Relaxed structures from a DFT study of interstitial Ir in Si3N4 (P63/m)

They can include metastable forms and reference structures, such as a clean host or a free molecule. Learned potentials proposed many of the starting structures, and made any amorphous part.

A periodic cell (IrN96Si72, charge +2, net moment 1 μB), relaxed in HSE06:
169
Lattice="0 -13.173 0 11.4082 -6.5865 0 -3.8027 6.5865 11.6245" pbc="T T T"
N 8.63 -15.376 0.715
Si 5.384 -14.689 0.721
Si 10.02 -14.336 0.719
N 5.185 -12.966 0.715
N 8.988 -11.195 0.719
Si 7.396 -10.509 0.725
N -0.016 -8.806 0.7
N 4.819 -8.752 0.726
N 7.594 -8.792 0.727
Si 1.586 -8.121 0.728
Si 6.224 -7.739 0.734
N 1.408 -6.394 0.725
N 5.174 -4.598 0.723
Si 3.582 -3.896 0.726
N 3.776 -2.165 0.695
N 1.419 -11.154 0.751
Si -0.176 -10.517 0.764
Si 9.172 -8.124 0.772
N 8.984 -6.398 0.755
N 1.01 -2.207 0.752
Si 2.376 -1.158 0.758
N 10.397 -17.609 2.183
Si 7.809 -15.85 2.175
N 6.224 -15.142 2.164
N 2.371 -13.369 2.185
N 9.994 -13.388 2.165
Si 5.186 -12.019 2.178
Si 9.815 -11.663 2.173
Si 2.231 -11.639 2.207
N 3.815 -10.972 2.186
N 6.591 -11.009 2.17
Si 4.014 -9.254 2.185
N 2.422 -8.564 2.178
N 10.032 -8.562 2.2
N 6.193 -6.788 2.18
Si 1.385 -5.441 2.181
Si 8.973 -5.435 2.207
Si 6.005 -5.064 2.183
N -0.001 -4.405 2.179
N 2.782 -4.407 2.174
N 7.6 -4.392 2.178
Si 0.202 -2.695 2.214
N 8.622 -15.351 3.623
Si 5.39 -14.695 3.62
Si 10.027 -14.332 3.619
N 5.208 -12.97 3.626
N 1.38 -11.197 3.647
N 8.98 -11.203 3.619
Si -0.208 -10.501 3.645
Si 7.396 -10.498 3.62
N -0.001 -8.787 3.623
N 4.821 -8.759 3.634
N 7.602 -8.782 3.631
Si 1.592 -8.11 3.634
Si 6.222 -7.738 3.636
N 1.412 -6.386 3.632
N 5.176 -4.61 3.633
Si 3.589 -3.912 3.632
N 1.018 -2.177 3.646
N 3.798 -2.194 3.619
Si 2.418 -1.154 3.643
Si 9.192 -8.108 3.654
N 9.01 -6.382 3.651
Si 5.187 -12.019 5.075
Si 2.216 -11.651 5.098
N 3.808 -10.979 5.099
N 6.587 -10.996 5.072
Si 4.017 -9.261 5.086
N 2.43 -8.563 5.085
N -1.404 -6.791 5.067
N 6.193 -6.787 5.087
Si 1.383 -5.435 5.083
Si 8.986 -5.427 5.099
Si -1.587 -5.065 5.065
Si 6.013 -5.063 5.084
N 0.003 -4.391 5.087
N 2.784 -4.414 5.084
N 7.607 -4.387 5.095
Si 0.21 -2.675 5.098
Si 7.813 -2.672 5.073
N -1.375 -1.97 5.099
N 6.225 -1.976 5.071
N 2.397 -0.203 5.092
N -1.017 2.178 5.096
N 8.617 -15.324 6.535
N 5.234 -12.977 6.534
N 8.982 -11.197 6.518
Si -0.204 -10.496 6.543
Si 7.404 -10.478 6.504
N 0.005 -8.782 6.541
N 4.824 -8.766 6.544
N 7.606 -8.768 6.54
Si 1.6 -8.109 6.535
Si 9.198 -8.097 6.545
Si -1.368 -7.738 6.511
Si 6.22 -7.732 6.537
N 1.412 -6.385 6.538
N 5.183 -4.609 6.54
Si 3.591 -3.919 6.534
N 1.014 -2.164 6.549
N 3.79 -2.201 6.532
Si 5.375 -1.534 6.511
Si 2.419 -1.154 6.541
N 1.381 -11.204 6.554
N 9.019 -6.372 6.553
Si -1.567 -5.05 7.946
Si 5.229 -12.015 7.961
N 3.83 -11.008 8.023
N 6.595 -10.966 7.966
Si 4.024 -9.277 7.992
N 2.431 -8.575 7.995
N -1.379 -6.775 7.963
N 6.197 -6.779 7.994
Si 1.382 -5.435 7.984
Si 6.019 -5.052 7.99
N 0.011 -4.381 7.991
N 2.787 -4.421 7.992
N 7.621 -4.367 8.018
Si 0.209 -2.664 7.993
Si 7.781 -2.656 7.954
N -1.383 -1.978 7.999
N 6.186 -2.019 7.967
N 2.42 -0.207 8.003
Si -2.414 1.163 7.999
Si 2.222 1.515 7.998
N -1.025 2.203 8.003
Si 7.407 -10.46 9.394
N 4.838 -8.785 9.448
Si 1.592 -8.111 9.437
Si -1.356 -7.712 9.4
Si 6.217 -7.728 9.44
N 1.378 -6.388 9.444
N -2.417 -4.606 9.418
N 5.187 -4.591 9.445
Si 3.586 -3.923 9.439
Si 5.376 -1.607 9.429
Si -2.204 -1.512 9.447
Si 2.403 -1.152 9.45
N -2.384 0.207 9.448
N -0.021 -8.774 9.456
N 7.601 -8.77 9.457
N 1.009 -2.165 9.45
N 3.782 -2.197 9.45
N 5.465 0.172 9.466
N 1.383 1.977 9.451
Si -0.204 2.667 9.451
N -2.93 4.626 9.466
Ir 7.605 -13.173 10.171
N 6.733 -11.213 10.877
N 3.824 -10.986 10.887
Si 4.007 -9.254 10.892
N 2.419 -8.564 10.892
N -1.663 -6.759 10.877
N 6.186 -6.794 10.895
Si 1.399 -5.435 10.893
Si 6.007 -5.074 10.895
Si -1.573 -4.98 10.914
N 0.02 -4.39 10.892
N 2.793 -4.422 10.892
N 7.61 -4.403 10.886
Si 0.216 -2.663 10.904
Si 7.803 -2.713 10.949
N -1.385 -1.995 10.897
N 6.219 -1.981 10.924
N 2.424 -0.198 10.898
Si -2.414 1.141 10.903
Si 5.159 1.126 10.942
Si 2.21 1.524 10.906
N -1.035 2.198 10.895

A periodic cell (IrN96Si72, charge +3), relaxed in HSE06:
169
Lattice="0 -13.173 0 11.4082 -6.5865 0 -3.8027 6.5865 11.6245" pbc="T T T"
N 8.634 -15.379 0.711
Si 5.39 -14.682 0.719
Si 10.02 -14.337 0.719
N 5.18 -12.961 0.711
N 9.002 -11.179 0.711
Si 7.406 -10.5 0.719
N -0.017 -8.81 0.696
N 4.836 -8.759 0.723
N 7.638 -8.782 0.696
Si 1.585 -8.123 0.73
Si 6.242 -7.739 0.73
N 1.404 -6.395 0.723
N 5.168 -4.605 0.723
Si 3.581 -3.898 0.73
N 3.786 -2.167 0.696
N 1.406 -11.172 0.763
Si -0.181 -10.517 0.781
Si 9.198 -8.072 0.781
N 8.972 -6.369 0.763
N 1.03 -2.218 0.763
Si 2.392 -1.171 0.781
N 10.392 -17.604 2.194
Si 7.808 -15.845 2.173
N 6.227 -15.134 2.159
N 2.375 -13.371 2.194
N 9.993 -13.386 2.16
Si 5.19 -12.012 2.173
Si 9.819 -11.661 2.173
Si 2.233 -11.64 2.222
N 3.815 -10.969 2.18
N 6.596 -10.999 2.159
Si 4.019 -9.25 2.184
N 2.425 -8.563 2.175
N 10.049 -8.545 2.194
N 6.203 -6.791 2.175
Si 1.387 -5.442 2.184
Si 8.964 -5.419 2.222
Si 6.002 -5.067 2.184
N 0.001 -4.406 2.18
N 2.78 -4.406 2.175
N 7.592 -4.384 2.18
Si 0.211 -2.7 2.222
N 8.625 -15.351 3.618
Si 5.39 -14.692 3.614
Si 10.028 -14.332 3.614
N 5.209 -12.967 3.617
N 8.982 -11.201 3.618
Si 7.398 -10.495 3.614
N 0.001 -8.785 3.621
N 4.825 -8.758 3.633
N 7.608 -8.78 3.621
Si 1.595 -8.109 3.634
Si 6.225 -7.737 3.634
N 1.41 -6.386 3.633
N 5.173 -4.615 3.633
Si 3.588 -3.913 3.634
N 3.8 -2.195 3.621
N 1.379 -11.198 3.654
Si -0.208 -10.498 3.654
Si 9.195 -8.104 3.654
N 9.008 -6.38 3.654
N 1.021 -2.182 3.654
Si 2.42 -1.158 3.654
Si 5.185 -12.015 5.064
Si 2.215 -11.654 5.104
N 3.806 -10.978 5.098
N 6.584 -10.991 5.064
Si 4.017 -9.26 5.084
N 2.433 -8.558 5.086
N -1.402 -6.793 5.064
N 6.195 -6.787 5.086
Si 1.38 -5.436 5.084
Si 8.985 -5.427 5.104
Si -1.59 -5.069 5.064
Si 6.011 -5.064 5.084
N -0.002 -4.393 5.098
N 2.781 -4.415 5.085
N 7.605 -4.388 5.098
Si 0.208 -2.678 5.104
Si 7.813 -2.675 5.064
N -1.377 -1.972 5.101
N 6.226 -1.975 5.064
N 2.396 -0.206 5.101
N -1.019 2.178 5.101
N 8.622 -15.329 6.524
N 5.23 -12.975 6.524
N 8.964 -11.215 6.524
Si -0.203 -10.501 6.545
Si 7.395 -10.473 6.496
N 0.013 -8.789 6.538
N 4.825 -8.767 6.543
N 7.605 -8.767 6.538
Si 1.604 -8.106 6.534
Si 9.195 -8.098 6.545
Si -1.359 -7.754 6.496
Si 6.218 -7.731 6.534
N 1.402 -6.382 6.543
N 5.18 -4.61 6.543
Si 3.586 -3.923 6.534
N 3.79 -2.204 6.539
Si 5.372 -1.532 6.496
Si 2.416 -1.161 6.545
N 1.378 -11.212 6.559
N 9.021 -6.374 6.559
N 1.009 -2.174 6.559
Si 5.214 -12.002 7.937
Si -1.593 -5.101 7.937
Si 7.787 -2.656 7.937
N 3.819 -11.006 8.022
N 6.575 -10.955 7.956
Si 4.024 -9.275 7.988
N 2.437 -8.568 7.995
N -1.366 -6.804 7.956
N 6.201 -6.778 7.995
Si 1.364 -5.434 7.988
Si 6.021 -5.05 7.988
N -0.033 -4.391 8.022
N 2.77 -4.414 7.995
N 7.622 -4.363 8.022
Si 0.199 -2.673 7.999
N -1.396 -1.994 8.007
N 6.199 -2.001 7.956
N 2.425 -0.212 8.007
Si -2.415 1.164 7.999
Si 2.215 1.509 7.999
N -1.029 2.206 8.007
Si 7.353 -10.457 9.395
N 4.85 -8.796 9.446
Si 1.602 -8.109 9.436
Si -1.324 -7.726 9.395
Si 6.221 -7.731 9.436
N 1.364 -6.389 9.446
N 5.193 -4.573 9.446
Si 3.585 -3.92 9.436
Si 5.379 -1.577 9.395
N -0.005 -8.785 9.461
N 7.61 -8.785 9.461
N -2.568 -4.848 9.454
N 1.013 -2.174 9.452
N 3.803 -2.19 9.461
Si -2.201 -1.506 9.452
Si 2.405 -1.153 9.452
N -2.39 0.209 9.452
N 5.482 0.2 9.454
N 1.376 1.965 9.452
Si -0.204 2.659 9.452
N -2.915 4.648 9.454
Ir 7.605 -13.173 10.171
N 6.718 -11.235 10.889
N 3.808 -10.975 10.882
Si 4.006 -9.245 10.891
N 2.426 -8.551 10.89
N -1.68 -6.787 10.889
N 6.193 -6.796 10.89
Si 1.398 -5.433 10.891
Si 6.004 -5.08 10.891
Si -1.576 -5.01 10.948
N 0 -4.396 10.882
N 2.79 -4.413 10.89
N 7.601 -4.388 10.882
Si 0.218 -2.666 10.907
N -1.391 -2.013 10.896
N 6.37 -1.738 10.889
N 2.438 -0.197 10.896
Si -2.419 1.144 10.907
Si 5.127 1.14 10.948
Si 2.2 1.523 10.907
N -1.048 2.21 10.896
Si -3.55 3.87 10.948

A periodic cell (IrN96Si72, charge -3), relaxed in HSE06:
169
Lattice="0 -13.173 0 11.4082 -6.5865 0 -3.8027 6.5865 11.6245" pbc="T T T"
N 8.626 -15.357 0.726
Si 5.396 -14.696 0.727
Si 10.024 -14.327 0.726
N 5.213 -12.969 0.72
N 1.367 -11.203 0.728
N 8.98 -11.195 0.725
Si -0.221 -10.496 0.717
Si 7.393 -10.497 0.727
N -0.002 -8.779 0.718
N 4.82 -8.779 0.721
N 7.595 -8.78 0.713
Si 1.589 -8.102 0.728
Si 9.191 -8.106 0.725
Si 6.212 -7.743 0.72
N 1.421 -6.374 0.719
N 9.015 -6.382 0.741
N 5.178 -4.608 0.727
Si 3.592 -3.907 0.736
N 1.013 -2.167 0.734
N 3.802 -2.19 0.749
Si 2.419 -1.153 0.735
N 10.388 -17.567 2.162
Si 7.823 -15.849 2.185
N 6.23 -15.147 2.175
N 2.381 -13.378 2.188
N 10.004 -13.37 2.168
Si 5.176 -12.029 2.179
Si 2.19 -11.652 2.188
Si 9.813 -11.651 2.178
N 3.79 -10.994 2.169
N 6.582 -11.013 2.173
Si 4.01 -9.279 2.178
N 2.439 -8.552 2.173
N 10.016 -8.583 2.162
N 6.169 -6.791 2.159
Si 1.388 -5.427 2.173
Si 9 -5.442 2.225
Si 6.022 -5.062 2.181
N 0.002 -4.391 2.184
N 2.788 -4.403 2.189
N 7.615 -4.394 2.178
Si 0.199 -2.672 2.181
N 8.612 -15.3 3.614
Si 5.406 -14.709 3.643
Si 10.036 -14.315 3.629
N 5.2 -12.982 3.628
N 1.352 -11.189 3.633
N 8.966 -11.233 3.625
Si 7.385 -10.507 3.638
Si -0.234 -10.429 3.618
N 4.817 -8.8 3.615
N 7.568 -8.791 3.598
N 0.033 -8.727 3.573
Si 1.623 -8.093 3.635
Si 9.172 -8.136 3.63
Si 6.188 -7.743 3.622
N 1.449 -6.367 3.628
N 9.047 -6.412 3.642
N 5.197 -4.582 3.624
Si 3.607 -3.911 3.64
N 1.011 -2.172 3.634
N 3.8 -2.192 3.641
Si 2.417 -1.155 3.64
N 6.069 -6.786 5.015
N -1.467 -2.173 5.022
N -1.162 2.463 4.985
Si 5.171 -12.031 5.087
Si 2.2 -11.624 5.088
N 3.804 -10.974 5.084
N 6.59 -11.048 5.077
Si 4.065 -9.24 5.125
N 2.451 -8.556 5.085
N -1.377 -6.793 5.081
Si 1.403 -5.439 5.091
Si -1.586 -5.068 5.087
Si 6.068 -5.064 5.075
N 0.021 -4.408 5.089
N 2.802 -4.409 5.093
N 7.66 -4.424 5.076
Si 0.163 -2.682 5.07
Si 7.87 -2.729 5.084
N 6.251 -1.993 5.082
N 2.4 -0.193 5.085
Si 9.128 -5.559 5.233
N 8.612 -15.305 6.541
N 5.202 -12.988 6.539
N 8.969 -11.282 6.539
N 1.375 -11.163 6.54
Si 7.397 -10.533 6.537
N 7.652 -8.878 6.536
N 0.008 -8.794 6.541
N 4.905 -8.747 6.538
Si 1.587 -8.138 6.539
Si 9.242 -8.011 6.539
Si -1.359 -7.754 6.541
Si 6.521 -7.579 6.537
N 8.165 -6.569 6.54
N 1.438 -6.394 6.537
N 5.216 -4.6 6.538
Si 3.632 -3.924 6.54
N 3.802 -2.198 6.54
N 0.964 -2.125 6.539
Si 5.42 -1.544 6.539
Si 2.424 -1.148 6.539
Ir -0.47 0.166 6.54
Si -0.337 2.606 6.54
Si -2.28 1.028 7.848
Si 5.171 -12.031 7.993
N 3.804 -10.974 7.991
N 6.59 -11.048 7.997
Si 4.065 -9.241 7.951
N 2.451 -8.557 7.993
N -1.377 -6.793 8.001
Si 1.403 -5.439 7.981
Si -1.586 -5.069 7.991
Si 6.067 -5.064 8.001
N 0.022 -4.409 7.987
N 2.802 -4.41 7.987
N 7.66 -4.424 8.006
Si 0.163 -2.683 8.007
Si 7.869 -2.728 7.997
N 6.25 -1.993 7.996
N 2.399 -0.194 7.994
Si 2.2 1.549 7.991
N 6.067 -6.786 8.058
N -1.467 -2.173 8.055
N -1.162 2.464 8.096
Si 7.384 -10.506 9.435
Si 1.624 -8.096 9.444
N 1.45 -6.37 9.443
Si 3.607 -3.911 9.441
N 1.012 -2.176 9.443
N 3.798 -2.192 9.44
Si -2.236 -1.548 9.448
Si 5.404 -1.534 9.435
Si 2.415 -1.155 9.439
N -2.359 0.177 9.44
N 1.353 1.985 9.446
N 4.817 -8.799 9.46
N 7.569 -8.79 9.471
N 0.033 -8.726 9.511
Si -1.372 -7.729 9.453
Si 6.189 -7.742 9.451
N -2.442 -4.648 9.453
N 5.197 -4.581 9.453
N 5.197 0.191 9.452
Si -0.232 2.744 9.462
N -2.797 4.462 9.468
Si 5.177 -12.031 10.907
N 3.791 -10.995 10.905
N 6.58 -11.012 10.895
Si 4.015 -9.281 10.899
N 2.441 -8.555 10.907
N -1.402 -6.784 10.917
N 6.174 -6.787 10.91
Si 1.386 -5.428 10.892
Si -1.598 -5.066 10.901
Si 6.022 -5.06 10.895
N 0 -4.395 10.892
N 2.789 -4.409 10.895
N 7.615 -4.39 10.906
Si 0.198 -2.676 10.894
Si 7.818 -2.671 10.897
N -1.388 -1.994 10.915
N 6.225 -1.974 10.901
N 2.372 -0.207 10.892
Si -2.406 1.149 10.857
Si 2.193 1.521 10.891
N -1.019 2.198 10.92

A periodic cell (IrN96Si72, charge -2, net moment 1 μB), relaxed in HSE06:
169
Lattice="0 -13.173 0 11.4082 -6.5865 0 -3.8027 6.5865 11.6245" pbc="T T T"
N 8.624 -15.346 0.71
Si 5.398 -14.694 0.725
Si 10.026 -14.322 0.726
N 5.212 -12.969 0.71
N 1.378 -11.197 0.731
N 8.978 -11.202 0.71
Si -0.208 -10.501 0.732
Si 7.39 -10.501 0.725
N -0.002 -8.782 0.723
N 4.826 -8.758 0.719
N 7.606 -8.782 0.723
Si 1.592 -8.11 0.727
Si 9.197 -8.101 0.732
Si 6.227 -7.738 0.727
N 1.409 -6.387 0.719
N 9.007 -6.379 0.731
N 5.171 -4.613 0.719
Si 3.587 -3.91 0.727
N 1.02 -2.181 0.731
N 3.802 -2.194 0.723
Si 2.417 -1.156 0.732
N 10.412 -17.612 2.179
Si 7.827 -15.868 2.168
N 6.233 -15.162 2.171
N 2.356 -13.384 2.179
N 10.014 -13.365 2.172
Si 5.159 -12.018 2.168
Si 2.213 -11.654 2.187
Si 9.828 -11.632 2.168
N 3.794 -10.963 2.15
N 6.567 -10.99 2.171
Si 4.023 -9.254 2.178
N 2.443 -8.544 2.171
N 10.046 -8.521 2.179
N 6.178 -6.784 2.171
Si 1.381 -5.443 2.177
Si 8.986 -5.428 2.187
Si 6.003 -5.061 2.177
N 0.015 -4.39 2.151
N 2.786 -4.43 2.171
N 7.597 -4.404 2.15
Si 0.207 -2.675 2.187
N 8.73 -15.469 3.559
Si 5.36 -14.701 3.611
Si 10.051 -14.352 3.612
N 5.053 -12.999 3.559
N 1.406 -11.203 3.644
N 9.031 -11.05 3.559
Si -0.189 -10.511 3.638
Si 7.403 -10.464 3.611
N 0.036 -8.802 3.607
N 4.827 -8.752 3.628
N 7.604 -8.739 3.607
Si 1.616 -8.116 3.638
Si 9.197 -8.08 3.638
Si 6.22 -7.714 3.638
N 1.414 -6.391 3.627
N 8.999 -6.352 3.644
N 5.165 -4.615 3.627
Si 3.57 -3.927 3.638
N 1.001 -2.202 3.645
N 3.765 -2.217 3.607
Si 2.398 -1.167 3.638
Si 7.837 -15.61 5.086
Ir 7.605 -13.173 5.087
Si 5.378 -12.155 5.086
Si 9.6 -11.753 5.086
Si 2.282 -11.663 5.088
N 3.889 -11.038 5.086
N 6.567 -10.822 5.086
Si 4.055 -9.327 5.084
N 2.461 -8.584 5.084
N -1.248 -6.862 5.086
N 6.203 -6.748 5.084
Si 1.302 -5.435 5.084
Si 8.958 -5.363 5.088
Si 6.049 -4.996 5.084
N -0.097 -4.435 5.086
N 2.743 -4.425 5.084
N 7.614 -4.284 5.086
Si 0.165 -2.731 5.088
N 6.087 -2.074 5.086
N -1.376 -1.93 5.088
N 2.359 -0.225 5.088
N -0.985 2.157 5.088
N 1.406 -11.203 6.532
Si -0.19 -10.511 6.538
N 4.827 -8.752 6.539
Si 1.615 -8.116 6.53
Si 9.197 -8.08 6.538
Si 6.221 -7.715 6.53
N 1.414 -6.391 6.539
N 8.999 -6.352 6.532
N 5.165 -4.615 6.539
Si 3.57 -3.927 6.53
N 1.001 -2.202 6.532
Si 2.399 -1.166 6.538
N 8.73 -15.47 6.614
N 5.052 -12.999 6.614
N 9.031 -11.049 6.614
Si 7.404 -10.465 6.561
N 0.036 -8.802 6.565
N 7.604 -8.74 6.565
Si -1.358 -7.766 6.561
N 3.766 -2.216 6.565
Si 5.36 -1.527 6.56
Si 5.158 -12.017 8.005
N 3.793 -10.962 8.022
N 6.568 -10.991 8.001
Si 4.022 -9.254 7.988
N 2.441 -8.546 7.996
N -1.395 -6.779 8.001
N 6.18 -6.785 7.996
Si 1.382 -5.442 7.988
Si 6.003 -5.062 7.988
Si -1.579 -5.045 8.005
N 0.016 -4.39 8.022
N 2.785 -4.427 7.996
N 7.597 -4.405 8.022
Si 0.209 -2.675 7.99
Si 7.827 -2.696 8.005
N 6.234 -1.988 8.001
N -1.361 -1.934 7.997
N 2.355 -0.21 7.997
Si -2.422 1.157 7.99
Si 2.211 1.52 7.99
N -0.996 2.146 7.997
Si 7.392 -10.503 9.447
N -0.004 -8.783 9.449
N 4.826 -8.757 9.445
N 7.608 -8.784 9.449
Si 1.59 -8.11 9.44
Si -1.385 -7.736 9.447
Si 6.228 -7.739 9.44
N 1.41 -6.387 9.444
N 5.17 -4.614 9.444
Si 3.588 -3.908 9.44
N 1.021 -2.18 9.448
N 3.802 -2.191 9.449
Si -2.209 -1.517 9.445
Si 5.399 -1.519 9.447
Si 2.417 -1.153 9.445
N -2.4 0.206 9.448
N 1.377 1.976 9.448
Si -0.21 2.672 9.445
N -2.428 -4.615 9.463
N 5.21 0.206 9.463
N -2.784 4.41 9.463
Si 5.182 -12.017 10.907
N 3.803 -10.974 10.898
N 6.587 -10.999 10.905
Si 4.015 -9.259 10.89
N 2.427 -8.56 10.892
N -1.412 -6.791 10.905
N 6.199 -6.79 10.893
Si 1.381 -5.434 10.89
Si -1.591 -5.066 10.907
Si 6.01 -5.065 10.89
N 0.001 -4.393 10.898
N 2.78 -4.408 10.892
N 7.602 -4.39 10.898
Si 0.213 -2.678 10.897
Si 7.815 -2.675 10.907
N -1.373 -1.971 10.897
N 6.231 -1.968 10.905
N 2.393 -0.201 10.897
Si -2.427 1.155 10.897
Si 2.212 1.525 10.897
N -1.023 2.175 10.897

A periodic cell (IrN96Si72, charge -1), relaxed in HSE06:
169
Lattice="0 -13.173 0 11.4082 -6.5865 0 -3.8027 6.5865 11.6245" pbc="T T T"
N 8.619 -15.359 0.721
Si 5.414 -14.662 0.736
Si 10.019 -14.33 0.719
N 5.246 -12.943 0.725
N 1.369 -11.207 0.727
N 9.001 -11.203 0.716
Si -0.218 -10.502 0.714
Si 7.414 -10.506 0.723
N -0.01 -8.783 0.725
N 4.816 -8.754 0.726
N 7.612 -8.79 0.734
Si 1.586 -8.11 0.73
Si 9.209 -8.12 0.722
Si 6.234 -7.75 0.735
N 1.465 -6.381 0.742
N 9.004 -6.394 0.729
N 5.142 -4.61 0.735
Si 2.417 -1.127 0.737
Si 3.578 -3.817 0.775
N 0.994 -2.113 0.751
N 3.828 -2.119 0.799
N 10.383 -17.584 2.165
Si 7.82 -15.85 2.179
N 6.244 -15.131 2.185
N 2.393 -13.357 2.195
N 9.998 -13.371 2.168
Si 5.191 -12.005 2.178
Si 2.211 -11.639 2.182
Si 9.831 -11.643 2.171
N 3.807 -10.969 2.178
N 6.597 -10.992 2.178
Si 4.012 -9.254 2.18
N 2.426 -8.563 2.186
N 10.026 -8.561 2.188
N 6.19 -6.79 2.183
Si 1.403 -5.417 2.179
Si 8.981 -5.436 2.177
Si 5.999 -5.062 2.182
N 0.013 -4.38 2.181
N 2.788 -4.373 2.22
N 7.598 -4.394 2.175
Si 0.212 -2.658 2.186
N 8.63 -15.342 3.624
Si 5.396 -14.685 3.633
Si 10.031 -14.316 3.622
N 5.213 -12.96 3.627
N 1.374 -11.188 3.631
N 8.985 -11.189 3.623
Si -0.213 -10.482 3.608
Si 7.398 -10.492 3.631
N 0.004 -8.767 3.608
N 4.825 -8.763 3.633
N 7.602 -8.775 3.636
Si 1.595 -8.094 3.632
Si 9.194 -8.102 3.634
Si 6.223 -7.736 3.638
N 1.422 -6.367 3.638
N 9.019 -6.376 3.634
N 5.184 -4.608 3.646
N 1.016 -2.158 3.643
Si 2.423 -1.142 3.639
Si 3.6 -3.896 3.66
N 3.805 -2.181 3.655
N -1.018 2.212 5.05
Si 5.177 -12.021 5.085
Si 2.193 -11.647 5.091
N 3.793 -10.979 5.089
N 6.582 -10.999 5.08
Si 4.014 -9.264 5.084
N 2.442 -8.542 5.081
N -1.41 -6.771 5.066
N 6.193 -6.789 5.092
Si 1.391 -5.416 5.089
Si 9.008 -5.421 5.091
Si -1.59 -5.052 5.077
Si 6.03 -5.06 5.096
N 0.005 -4.381 5.089
N 2.795 -4.401 5.106
N 7.619 -4.383 5.087
Si 0.207 -2.664 5.089
Si 7.822 -2.661 5.08
N -1.384 -1.981 5.082
N 6.229 -1.971 5.078
N 2.39 -0.199 5.095
N 8.601 -15.288 6.516
N 5.202 -12.979 6.532
N 1.338 -11.194 6.538
N 8.974 -11.209 6.532
Si 7.387 -10.504 6.537
Si -0.226 -10.403 6.494
N 4.816 -8.774 6.541
N 7.593 -8.785 6.532
N 0.025 -8.706 6.465
Si 1.611 -8.075 6.53
Si 9.19 -8.112 6.537
Si -1.386 -7.713 6.525
Si 6.216 -7.745 6.544
N 1.443 -6.355 6.542
N 9.069 -6.383 6.528
N 1.011 -2.164 6.545
N 3.811 -2.203 6.543
Si 5.408 -1.533 6.544
Si 2.431 -1.163 6.539
N 5.2 -4.617 6.552
Si 3.613 -3.918 6.555
N -1.189 2.542 7.86
Si 5.156 -12.038 7.989
N 3.771 -10.99 7.994
N 6.568 -11.028 7.978
Si 3.998 -9.274 7.991
N 2.418 -8.561 7.99
N -1.398 -6.78 7.987
N 6.18 -6.809 7.996
Si 1.396 -5.424 7.999
Si -1.589 -5.06 7.987
Si 6.06 -5.074 8.001
N 0.01 -4.394 7.996
N 2.799 -4.408 8.004
N 7.654 -4.43 8.002
Si 0.198 -2.677 7.989
Si 7.863 -2.709 7.985
N -1.431 -2.083 7.976
N 6.249 -1.998 7.987
N 2.427 -0.217 7.987
Si -2.274 1.152 8.006
Si 2.174 1.5 7.981
Si 7.367 -10.549 9.44
N 0.002 -8.768 9.445
N 4.802 -8.78 9.444
N 7.556 -8.847 9.442
Si 1.576 -8.107 9.445
Si 6.211 -7.764 9.444
Si -1.377 -7.733 9.444
N 1.428 -6.377 9.446
N -2.439 -4.634 9.442
N 5.204 -4.621 9.446
Si 3.621 -3.919 9.45
N 1.009 -2.169 9.447
N 3.815 -2.203 9.449
Si -2.254 -1.622 9.446
Si 5.421 -1.544 9.445
Si 2.434 -1.16 9.449
N -2.532 0.083 9.447
N 5.206 0.187 9.443
Ir -0.424 0.399 9.448
N 1.289 1.855 9.448
Si -0.374 2.681 9.447
N -2.799 4.452 9.445
N 3.772 -10.99 10.895
N 6.568 -11.028 10.9
Si 3.999 -9.273 10.897
N 2.418 -8.562 10.9
N -1.398 -6.78 10.901
N 6.18 -6.808 10.891
Si 1.396 -5.424 10.893
Si -1.589 -5.06 10.897
Si 6.06 -5.074 10.891
N 0.01 -4.394 10.895
N 2.799 -4.408 10.896
N 7.654 -4.429 10.891
Si 0.198 -2.677 10.904
N -1.429 -2.081 10.916
N 6.248 -1.999 10.903
N 2.427 -0.217 10.911
Si 5.156 1.135 10.897
Si -2.274 1.153 10.888
Si 2.175 1.5 10.915
Si -3.546 3.878 10.906
N -1.188 2.542 11.034
